Relaxed crystal structures

Pd3InAs3 (P63/mmc), relaxed in r2SCAN+rVV10:
{"group": "P6_3/mmc", "cell": {"a": 8.009, "c": 4.745}, "sites": [["Pd", "6h", 0.1355, 0.271, 0.25], ["In", "2c", "1/3", "2/3", 0.25], ["As", "6h", 0.7947, 0.5894, 0.25]]}

Pd3InAs3 (Cm), relaxed in r2SCAN+rVV10:
{"group": "Cm", "cell": {"a": 12.547, "b": 3.739, "c": 5.456, "beta": 96.78}, "sites": [["Pd", "2a", 0, 0, 0], ["Pd", "2a", 0.2015, 0, 0.2972], ["Pd", "2a", 0.8241, 0, 0.6162], ["As", "2a", 0.4638, 0, 0.6793], ["As", "2a", 0.5612, 0, 0.3028], ["In", "2a", 0.1868, 0, 0.7916], ["As", "2a", 0.8171, 0, 0.145]]}

Pd3InAs3 (Pca21), relaxed in r2SCAN+rVV10:
{"group": "Pca2_1", "cell": {"a": 6.035, "b": 27.525, "c": 6.026}, "sites": [["As", "4a", 0.3827, 0.0293, 0.3587], ["Pd", "4a", 0.5003, 0.0544, -0.0245], ["As", "4a", 0.617, 0.0792, 0.5921], ["As", "4a", 0.1167, 0.1381, 0.5973], ["Pd", "4a", 0.0013, 0.1629, -0.0197], ["As", "4a", 0.6187, 0.1873, 0.8629], ["As", "4a", 0.3766, 0.2484, 0.383], ["Pd", "4a", 0.5019, 0.2709, 0.006], ["As", "4a", 0.6227, 0.2912, 0.6326], ["In", "4a", 0.0139, 0.3669, 0.727], ["Pd", "4a", 0.0066, 0.3686, 0.2419], ["Pd", "4a", 0.2522, 0.4356, 0.4872], ["Pd", "4a", 0.7461, 0.4346, 0.488], ["In", "4a", -0.001, 0.4977, 0.2394]]}

Pd3InAs3 (Pca21), relaxed in r2SCAN+rVV10:
{"group": "Pca2_1", "cell": {"a": 6.077, "b": 26.921, "c": 6.082}, "sites": [["As", "4a", 0.3824, 0.0303, 0.3819], ["Pd", "4a", 0.5004, 0.0554, -0.001], ["As", "4a", 0.6169, 0.0804, 0.616], ["As", "4a", 0.1174, 0.141, 0.6188], ["Pd", "4a", 0.0011, 0.1661, 0.0007], ["As", "4a", 0.6192, 0.1901, 0.883], ["As", "4a", 0.376, 0.2544, 0.3952], ["Pd", "4a", 0.5006, 0.2738, 0.018], ["As", "4a", 0.6287, 0.2974, 0.6411], ["Pd", "4a", -0.0078, 0.3628, 0.8351], ["Pd", "4a", 0.0064, 0.3708, 0.3359], ["In", "4a", 0.2492, 0.4314, 0.0853], ["In", "4a", 0.7504, 0.4321, 0.0857], ["Pd", "4a", 0.002, 0.4976, 0.3362]]}

Pd3InAs3 (P1), relaxed in r2SCAN+rVV10:
{"group": "P1", "cell": {"a": 6.101, "b": 6.073, "c": 13.755, "alpha": 89.54, "beta": 85.78, "gamma": 90.51}, "sites": [["Pd", "1a", 0, 0, 0], ["Pd", "1a", 0.5068, 0.5017, 0.0002], ["As", "1a", 0.6107, 0.8814, 0.0503], ["As", "1a", 0.8786, 0.3804, 0.0493], ["As", "1a", 0.3914, 0.1187, 0.9547], ["As", "1a", 0.131, 0.6199, 0.9527], ["As", "1a", 0.3674, 0.3965, 0.1711], ["As", "1a", 0.0737, 0.8905, 0.1725], ["As", "1a", 0.6556, 0.6003, 0.8299], ["As", "1a", 0.9133, 0.0976, 0.8282], ["Pd", "1a", 0.454, 0.0018, 0.219], ["Pd", "1a", 0.9634, 0.4999, 0.2183], ["Pd", "1a", 0.5393, -0.0215, 0.7883], ["Pd", "1a", 0.0419, 0.479, 0.7849], ["As", "1a", 0.5905, 0.6279, 0.2807], ["As", "1a", 0.8123, 0.1261, 0.2735], ["As", "1a", 0.4225, 0.3494, 0.7477], ["As", "1a", 0.1741, 0.8534, 0.7412], ["In", "1a", 0.177, 0.808, 0.371], ["In", "1a", 0.2194, 0.2868, 0.3579], ["Pd", "1a", 0.8562, 0.0617, 0.4512], ["Pd", "1a", 0.4409, 0.553, 0.4648], ["Pd", "1a", 0.4017, 0.0553, 0.4948], ["Pd", "1a", 0.877, 0.5267, 0.4348], ["In", "1a", 0.0997, 0.3112, 0.5881], ["In", "1a", 0.6481, 0.7973, 0.6031], ["Pd", "1a", 0.0853, 0.7633, 0.5798], ["Pd", "1a", 0.6562, 0.3272, 0.6016]]}

PdAs2 (Pnnm), no spin, relaxed in r2SCAN+rVV10:
{"group": "Pnnm", "cell": {"a": 4.837, "b": 6.04, "c": 3.825}, "sites": [["Pd", "2a", 0, 0, 0], ["As", "4g", 0.1992, 0.3783, 0]]}

Pd3InAs3 (Pc), relaxed in r2SCAN+rVV10:
{"group": "Pc", "cell": {"a": 33.839, "b": 6.064, "c": 6.058, "beta": 89.52}, "sites": [["Pd", "2a", 0, 0.7499, 0], ["As", "2a", 0.0201, 0.367, 0.8825], ["As", "2a", 0.068, 0.1322, 0.3807], ["Pd", "2a", 0.0883, 0.2503, -0.0032], ["As", "2a", 0.1081, 0.3673, 0.6125], ["As", "2a", 0.1563, 0.8669, 0.6168], ["Pd", "2a", 0.1763, 0.7512, -0.0011], ["As", "2a", 0.1959, 0.3689, 0.8802], ["As", "2a", 0.2456, 0.126, 0.3987], ["Pd", "2a", 0.2641, 0.252, 0.0206], ["As", "2a", 0.2802, 0.3725, 0.6466], ["In", "2a", 0.3407, 0.7691, 0.7417], ["Pd", "2a", 0.3429, 0.7596, 0.255], ["Pd", "2a", 0.3972, 0.0017, 0.4985], ["Pd", "2a", 0.3948, 0.4963, 0.5014], ["In", "2a", 0.4469, 0.7458, 0.2496], ["In", "2a", 0.4488, 0.7457, 0.7483], ["Pd", "2a", 0.5008, 0.0001, 0.4972], ["Pd", "2a", 0.5035, 0.5005, 0.4969], ["In", "2a", 0.555, 0.7576, 0.2472], ["In", "2a", 0.5581, 0.7636, 0.7433], ["Pd", "2a", 0.6153, 0.0214, 0.5028], ["Pd", "2a", 0.604, 0.4958, 0.493], ["As", "2a", 0.6557, 0.7185, 0.2855], ["Pd", "2a", 0.6612, 0.7064, 0.72], ["As", "2a", 0.7197, 0.1294, 0.3613], ["Pd", "2a", 0.7365, 0.2471, 0.9853], ["As", "2a", 0.7549, 0.3734, 0.6058], ["As", "2a", 0.8037, 0.132, 0.1201], ["Pd", "2a", 0.8235, 0.7485, 0.0018], ["As", "2a", 0.8437, 0.6324, 0.3838], ["As", "2a", 0.8917, 0.1328, 0.387], ["Pd", "2a", 0.9117, 0.2495, 0.0028], ["As", "2a", 0.9319, 0.3674, 0.6186], ["As", "2a", 0.9797, 0.1327, 0.1176]]}

Pd3InAs3 (Cmc21), relaxed in r2SCAN+rVV10:
{"group": "Cmc2_1", "cell": {"a": 3.814, "b": 43.946, "c": 6.102}, "sites": [["In", "4a", 0, 0.0005, 0.95], ["Pd", "4a", 0, 0.5405, 0.1662], ["Pd", "4a", 0, 0.528, 0.7032], ["In", "4a", 0, 0.0716, 0.9138], ["Pd", "4a", 0, 0.0615, 0.479], ["As", "4a", 0, 0.5923, 0.4133], ["Pd", "4a", 0, 0.6141, 0.0463], ["As", "4a", 0, 0.6347, 0.6711], ["As", "4a", 0, 0.1461, 0.1696], ["Pd", "4a", 0, 0.1679, 0.5451], ["As", "4a", 0, 0.1895, 0.9233], ["As", "4a", 0, 0.7008, 0.4227], ["Pd", "4a", 0, 0.7226, 0.046], ["As", "4a", 0, 0.7444, 0.6684]]}

Pd3InAs3 (P21), relaxed in r2SCAN+rVV10:
{"group": "P2_1", "cell": {"a": 8.468, "b": 5.96, "c": 20.059, "beta": 96.24}, "sites": [["Pd", "2a", 0.1385, 0.5073, 0.053], ["Pd", "2a", 0.638, 0.5072, 0.0541], ["As", "2a", 0.2569, 0.1228, 0.0534], ["As", "2a", 0.0232, 0.8932, 0.0535], ["As", "2a", 0.6519, 0.8913, 0.1032], ["As", "2a", 0.6259, 0.1232, 0.0041], ["Pd", "2a", 0.9175, 0.0105, 0.16], ["Pd", "2a", 0.4167, 0.0033, 0.1602], ["As", "2a", 0.5333, 0.3873, 0.1625], ["As", "2a", 0.3007, 0.6191, 0.16], ["As", "2a", 0.9263, 0.6297, 0.2091], ["As", "2a", 0.9035, 0.3937, 0.1109], ["Pd", "2a", 0.1888, 0.5094, 0.2655], ["Pd", "2a", 0.6968, 0.5, 0.2683], ["As", "2a", 0.8121, 0.1084, 0.2691], ["As", "2a", 0.5773, 0.8787, 0.2682], ["As", "2a", 0.2034, 0.881, 0.3142], ["As", "2a", 0.1846, 0.1299, 0.2178], ["Pd", "2a", 0.9675, 0.9463, 0.372], ["Pd", "2a", 0.4671, 0.9272, 0.3747], ["In", "2a", 0.9661, 0.4417, 0.3611], ["In", "2a", 0.4625, 0.3916, 0.3482], ["Pd", "2a", 0.24, 0.6054, 0.4169], ["Pd", "2a", 0.7181, 0.6261, 0.4131], ["In", "2a", 0.2383, 0.0861, 0.4529], ["In", "2a", 0.7356, 0.084, 0.4474], ["Pd", "2a", 0.996, 0.3309, 0.4926], ["Pd", "2a", 0.4979, 0.3443, 0.4871]]}

Pd3InAs3 (Pm), relaxed in r2SCAN+rVV10:
{"group": "Pm", "cell": {"a": 6.059, "b": 3.816, "c": 43.876, "beta": 92.4}, "sites": [["In", "1a", 0.42, 0, 0.0187], ["Pd", "1a", 0.9605, 0, 0.0189], ["Pd", "1b", 0.6861, 0.5, 0.0495], ["Pd", "1b", 0.2039, 0.5, 0.0556], ["In", "1a", 0.9516, 0, 0.0831], ["In", "1a", 0.4526, 0, 0.0877], ["Pd", "1b", 0.1998, 0.5, 0.1237], ["Pd", "1b", 0.7302, 0.5, 0.116], ["In", "1a", 0.9591, 0, 0.1566], ["Pd", "1a", 0.5097, 0, 0.1489], ["As", "1b", 0.4594, 0.5, 0.1795], ["Pd", "1b", 0.0951, 0.5, 0.2005], ["As", "1b", 0.7282, 0.5, 0.2221], ["As", "1a", 0.2243, 0, 0.2327], ["Pd", "1a", 0.6079, 0, 0.2549], ["As", "1a", -0.0071, 0, 0.2766], ["As", "1b", 0.4944, 0.5, 0.2879], ["Pd", "1b", 0.1237, 0.5, 0.3099], ["As", "1b", 0.752, 0.5, 0.3319], ["As", "1a", 0.2548, 0, 0.3431], ["Pd", "1a", 0.6394, 0, 0.365], ["As", "1a", 0.024, 0, 0.387], ["As", "1b", 0.5279, 0.5, 0.3983], ["Pd", "1b", 0.1564, 0.5, 0.4202], ["As", "1b", 0.7853, 0.5, 0.4422], ["As", "1a", 0.2883, 0, 0.4535], ["Pd", "1a", 0.6729, 0, 0.4754], ["As", "1a", 0.0575, 0, 0.4973], ["As", "1b", 0.561, 0.5, 0.5087], ["Pd", "1b", 0.1897, 0.5, 0.5306], ["As", "1b", 0.8184, 0.5, 0.5526], ["As", "1a", 0.3223, 0, 0.5639], ["Pd", "1a", 0.7066, 0, 0.5859], ["As", "1a", 0.0913, 0, 0.6077], ["As", "1b", 0.5945, 0.5, 0.6191], ["Pd", "1b", 0.2232, 0.5, 0.641], ["As", "1b", 0.8519, 0.5, 0.6629], ["As", "1a", 0.356, 0, 0.6742], ["Pd", "1a", 0.7409, 0, 0.6961], ["As", "1a", 0.1251, 0, 0.7181], ["As", "1b", 0.6298, 0.5, 0.7293], ["Pd", "1b", 0.2579, 0.5, 0.7513], ["As", "1b", 0.8883, 0.5, 0.7731], ["As", "1a", 0.3946, 0, 0.7844], ["Pd", "1a", 0.776, 0, 0.8051], ["As", "1a", 0.1508, 0, 0.8273], ["In", "1b", 0.6549, 0.5, 0.8468], ["Pd", "1b", 0.2171, 0.5, 0.8586], ["Pd", "1a", 0.9221, 0, 0.8805], ["Pd", "1a", 0.4581, 0, 0.8893], ["In", "1b", 0.7172, 0.5, 0.9174], ["In", "1b", 0.2178, 0.5, 0.9217], ["Pd", "1a", 0.9648, 0, 0.9492], ["Pd", "1a", 0.4852, 0, 0.9552], ["In", "1b", 0.75, 0.5, 0.9866], ["Pd", "1b", 0.2122, 0.5, 0.9853]]}

Pd3InAs3 (Cmc21), relaxed in r2SCAN+rVV10:
{"group": "Cmc2_1", "cell": {"a": 3.911, "b": 43.395, "c": 6.048}, "sites": [["Pd", "4a", 0, 0.0075, 0.88], ["Pd", "4a", 0, 0.5421, 0.1408], ["In", "4a", 0, 0.5216, 0.6052], ["In", "4a", 0, 0.0719, 0.9073], ["Pd", "4a", 0, 0.0597, 0.4572], ["As", "4a", 0, 0.5922, 0.4135], ["Pd", "4a", 0, 0.6141, 0.0444], ["As", "4a", 0, 0.6353, 0.6693], ["As", "4a", 0, 0.1456, 0.1678], ["Pd", "4a", 0, 0.1681, 0.5451], ["As", "4a", 0, 0.1902, 0.9254], ["As", "4a", 0, 0.7005, 0.4248], ["Pd", "4a", 0, 0.7227, 0.0467], ["As", "4a", 0, 0.7449, 0.6678]]}

Pd3InAs3 (Pmn21), relaxed in r2SCAN+rVV10:
{"group": "Pmn2_1", "cell": {"a": 3.873, "b": 28.902, "c": 4.594}, "sites": [["Pd", "2a", 0, 0.0016, 0.14], ["In", "2a", 0, 0.0597, 0.6425], ["Pd", "2a", 0, 0.929, 0.6245], ["In", "2a", 0, 0.1427, 0.1697], ["Pd", "2a", 0, 0.8741, 0.1175], ["As", "2a", 0, 0.7934, 0.2589], ["Pd", "2a", 0, 0.2358, 0.0429], ["As", "2a", 0, 0.7409, 0.8446], ["As", "2a", 0, 0.3146, 0.8312], ["Pd", "2a", 0, 0.6588, 0.0343], ["As", "2a", 0, 0.3673, 0.2351], ["As", "2a", 0, 0.5794, 0.2374], ["Pd", "2a", 0, 0.4471, 0.0353], ["As", "2a", 0, 0.5267, 0.8331]]}

Pd3InAs3 (Pmn21), relaxed in r2SCAN+rVV10:
{"group": "Pmn2_1", "cell": {"a": 3.78, "b": 32.625, "c": 6.141}, "sites": [["Pd", "2a", 0, 0.037, 0.0004], ["Pd", "2a", 0, 0.1821, 0], ["Pd", "2a", 0, 0.2738, 0.9339], ["Pd", "2a", 0, 0.3577, 0.0676], ["Pd", "2a", 0, 0.4595, 0.9404], ["Pd", "2a", 0, 0.5434, 0.0663], ["Pd", "2a", 0, 0.6469, 0.9396], ["Pd", "2a", 0, 0.7341, 0.0607], ["Pd", "2a", 0, 0.8886, 0.0007], ["In", "2a", 0, 0.397, 0.6557], ["In", "2a", 0, 0.5834, 0.6569], ["In", "2a", 0, 0.768, 0.6652], ["As", "2a", 0, 0.0078, 0.3773], ["As", "2a", 0, 0.0663, 0.6233], ["As", "2a", 0, 0.1579, 0.3828], ["As", "2a", 0, 0.2177, 0.6439], ["As", "2a", 0, 0.3009, 0.3349], ["As", "2a", 0, 0.4858, 0.3368], ["As", "2a", 0, 0.6714, 0.3319], ["As", "2a", 0, 0.8606, 0.3742], ["As", "2a", 0, 0.9181, 0.6237]]}
